Relaxed structures from a DFT study of these cases:
- a Si dangling bond (backed by two Ge and one Si) with P in place of the Si near the interface of HfO2/SiO2 on Si0.75Ge0.25(001) strained to Si
- a Si dangling bond (backed by two Ge and one Si) near the interface of HfO2/SiO2 on Si0.75Ge0.25(001) strained to Si

They can include metastable forms and reference structures, such as a clean host or a free molecule. Learned potentials proposed many of the starting structures, and made any amorphous part.

A periodic cell (Ge22H3Hf33O130PSi99), relaxed in HSE06:
288
Lattice="10.8885 0 0 0 10.8885 0 1.0626 -0.3853 38.1647" pbc="T T T"
O 2.826 2.764 0.131
Si 4.037 3.855 0.248
O 8.331 8.106 0.177
Si 9.481 9.255 0.222
Si 1.581 1.74 0.344
P 9.145 3.556 0.337
Si 2.004 7.063 0.295
Si 4.076 9.382 0.291
Si 7.226 6.944 0.414
Si 7.56 1.865 0.551
Si 0.25 8.125 1.508
Ge 2.825 0.048 1.56
Si 8.518 0.044 1.641
Si 5.676 2.782 1.626
Si 3.056 5.505 1.644
Ge 5.593 8.152 1.638
Ge 10.86 2.746 1.726
Ge 8.316 5.279 1.708
Si 4.298 1.365 2.941
Si 9.808 6.743 2.932
Ge 1.506 4.204 2.959
Si 1.515 9.509 2.981
Ge 7.006 9.61 2.964
Si 4.323 6.795 3.12
Si 9.747 1.277 3.188
Si 6.901 4.078 3.156
Ge 2.9 2.726 4.325
Ge 8.39 8.129 4.314
Si 5.604 0.031 4.377
Si 8.331 2.699 4.434
Si 0.189 5.493 4.434
Si 2.904 8.191 4.375
Si 5.638 5.47 4.521
Si 0.255 10.833 4.47
Si 1.556 6.84 5.749
Si 1.58 1.359 5.798
Si 6.964 1.353 5.755
Si 4.232 4.092 5.764
Si 9.722 4.083 5.777
Si 7.033 6.824 5.821
Si 4.277 9.539 5.769
Si 9.729 9.494 5.75
Ge 8.348 -0.02 7.122
Ge 5.588 2.706 7.13
Si 2.958 0.036 7.159
Si 0.2 2.721 7.152
Ge 2.894 5.469 7.153
Si 8.399 5.463 7.163
Ge 11.056 8.134 7.159
Si 5.65 8.187 7.161
Si 9.727 1.355 8.511
Si 1.53 4.093 8.541
Ge 6.981 4.11 8.525
Si 4.307 6.809 8.533
Ge 1.557 9.558 8.529
Si 4.28 1.361 8.583
Si 9.712 6.787 8.592
Si 6.999 9.525 8.557
Si 5.681 0.02 9.924
Si 11.024 -0.008 9.898
Ge 8.344 2.687 9.931
Si 2.935 2.785 9.892
Si 11.085 5.437 9.94
Si 5.619 5.459 9.932
Ge 2.952 8.166 9.942
Si 8.35 8.173 9.934
Si 1.539 1.386 11.118
Si 4.297 4.106 11.345
Si 9.689 4.102 11.269
Si 1.551 6.797 11.315
Si 6.971 6.819 11.273
Si 9.685 9.534 11.339
Si 4.364 9.552 11.276
Si 6.99 1.333 11.387
Ge 2.947 0.099 12.493
Ge 11.042 2.646 12.532
Si 5.647 2.723 12.748
Si 2.97 5.529 12.69
Ge 8.32 5.465 12.677
Ge 5.673 8.179 12.737
Si 11.085 8.17 12.666
Si 8.327 -0.035 12.784
Ge 1.553 4.065 13.865
Si 1.635 9.584 13.859
Si 4.275 1.323 14.062
Si 9.754 1.306 14.054
Si 6.97 4.093 14.144
Si 9.729 6.841 14.06
Si 4.229 6.902 14.179
Ge 7.026 9.51 14.335
Si 2.629 2.495 15.217
Si 10.9 5.199 15.209
Si 0.537 0.167 15.281
Si 8.693 2.957 15.304
Si 3.25 8.764 15.335
Si 5.835 5.748 15.44
Si 5.044 10.407 15.377
Si 8.246 7.822 15.618
O 1.556 1.367 15.71
O 9.796 4.092 15.764
O 7.058 6.74 15.869
H 0.768 5.803 16.324
O 8.159 2.193 16.647
O 3.046 3.289 16.567
O 11.188 10.243 16.69
H 5.282 -0.054 16.785
O 2.473 8.654 16.808
O 5.126 5.392 16.863
O 8.895 8.059 17.113
Si 1.275 9.365 17.664
Si 7.859 2.711 18.149
Si 2.583 3.376 18.112
O 6.469 3.534 18.054
O 1.066 3.981 18.23
O 10.042 5.912 18.166
Si 5.313 4.64 18.27
Si 9.79 7.499 18.355
O 11.219 8.253 18.359
O 9.222 3.473 18.626
O 2.662 1.903 18.741
O 3.823 4.21 18.773
Si 10.499 4.487 18.804
O 1.957 10.266 18.822
O 7.471 1.493 19.113
O 5.941 5.56 19.446
Si 2.053 0.752 19.676
O 9.022 7.749 19.788
O 11.438 1.254 20.048
O 6.657 10.076 20.134
Si 7.525 0.547 20.407
O 10.709 4.71 20.377
O 9.115 0.251 20.616
O 2.915 0.577 21.023
Si 6.376 5.185 20.963
Si 10.381 1.024 21.22
O 7.815 4.53 21.247
Si 9.195 7.984 21.385
Hf 5.993 8.796 21.457
O 5.269 4.164 21.598
O 6.37 6.658 21.662
O 7.057 1.214 21.792
O 3.241 5.764 21.835
O 10.354 8.941 21.78
Hf 9.705 4.459 21.99
O 4.149 8.231 22.044
O 10.027 2.409 22.061
O 9.31 6.57 22.228
O 7.847 8.555 22.198
O 2.847 3.151 22.334
O 1.554 7.709 22.317
Si 3.88 4.374 22.359
O 11.037 0.277 22.5
Si 3.014 7.193 22.538
O 5.413 10.257 22.739
Hf 3.129 1.039 22.934
O 11.271 4.805 23.313
Hf 0.696 9.237 23.296
O 2.592 9.963 23.446
Hf 7.572 6.634 23.488
Hf 6.574 0.85 23.684
O 4.884 1.935 23.735
O 1.58 1.823 23.882
O 3.835 4.604 24.013
O 6.465 5.01 23.991
Hf 10.432 1.545 24.116
O 8.849 4.866 24.109
O 8.402 1.985 24.165
O 3.346 7.215 24.209
O 5.876 7.608 24.21
Hf 1.838 3.832 24.34
Hf 4.441 9.197 24.291
O 11.457 7.83 24.826
Hf 10.42 6.033 24.894
O 8.722 7.439 24.945
O 10.639 10.614 24.901
O 6.216 10.157 25.056
O 3.708 0.331 25.233
Hf 7.494 3.609 25.182
Hf 5.038 5.918 25.156
O 11.002 3.065 25.424
O 1.371 5.486 25.619
O 6.57 1.679 25.687
Hf 4.532 2.188 25.869
O 2.71 3.008 26.055
O 5.579 4.008 26.096
Hf 2.153 7.317 26.176
O 3.705 8.775 26.19
O 6.695 6.268 26.497
O 3.75 6.027 26.673
O 8.607 9.767 26.684
O 9.782 5.997 26.77
Hf 6.824 -0.244 26.918
Hf 8.3 7.581 26.946
O 1.457 0.773 27.025
O 1.28 9.121 27.038
Hf 10.526 10.428 26.956
O 7.982 3.754 27.077
Hf 3.019 10.47 27.077
O 9.929 1.456 27.209
Hf 0.936 2.711 27.326
O 4.692 0.899 27.51
O 6.505 8.825 27.729
Hf 6.511 4.92 28.067
O 1.94 6.9 28.231
O 9.975 7.933 28.183
O 7.26 1.14 28.343
O 10.384 3.914 28.367
Hf 8.872 2.497 28.546
O 2.243 3.783 28.484
O 4.91 3.684 28.639
Hf 3.38 5.469 28.657
O 8.024 6.177 28.716
Hf 9.957 5.858 28.912
O 5.218 6.401 29.014
O 2.772 9.716 29.04
O 10.621 10.327 29.035
Hf 0.831 8.51 29.141
Hf 5.598 1.881 29.369
O 0.92 1.868 29.526
O 7.3 3.464 29.577
Hf 5.776 8.339 29.562
O 5.405 10.486 29.813
O 3.732 1.508 30.06
O 11.064 6.936 30.275
O 9.265 1.863 30.433
Hf 2.357 2.969 30.367
O 2.894 5.104 30.539
O 7.387 8.243 30.549
Hf 10.892 0.483 30.749
Hf 3.609 10.367 30.688
O 9.55 4.635 30.934
O 0.903 9.355 31.048
O 4.42 8.487 31.065
O 5.863 2.481 31.413
Hf 7.935 3.233 31.568
O 1.95 0.842 31.759
O 1.075 3.681 31.835
Si 10.594 4.488 32.147
Si 7.724 8.413 32.118
O 3.524 3.387 32.223
O 7.071 4.914 32.243
Hf 11.168 7.861 32.308
O 2.408 7.212 32.422
O 9.18 7.839 32.365
O 9.89 0.098 32.452
O 7.482 9.948 32.532
Hf 2.529 5.185 32.62
Si 4.837 2.59 32.68
O 7.829 1.705 32.808
O 11.256 5.811 32.776
O 6.514 7.585 32.918
O 3.21 9.837 32.869
O 4.25 1.113 33.042
Si 8.43 0.252 33.118
O 4.739 5.95 33.11
Hf 4.062 7.952 33.129
Si 2.741 0.472 33.153
O 9.8 3.591 33.27
Si 6.388 5.937 33.252
O 5.435 3.29 34.024
O 11.192 8.712 34.102
O 1.909 0.797 34.458
O 2.445 5.194 34.58
O 8.295 0.085 34.745
O 7.206 5.835 34.659
Si 10.003 3.445 34.934
O 3.425 7.602 34.982
O 11.517 2.886 35.293
O 8.783 2.533 35.421
O 9.264 7.464 35.414
O 3.494 2.511 35.51
O 9.658 4.922 35.468
Si 10.761 8.129 35.532
Si 1.958 1.945 35.611
Si 5.117 2.77 35.552
Si 8.497 6.056 35.628
Si 2.447 6.441 35.601
Si 7.831 1.262 35.75
O 6.212 1.555 35.697
O 11.833 6.977 35.887
O 5.433 3.761 36.81
O 10.808 9.188 36.794
O 1.884 1.211 37.05
O 2.85 5.864 37.069
O 7.86 5.987 37.117
O 8.176 0.852 37.264
H 5.795 9.579 37.256
O 4.016 7.915 37.978
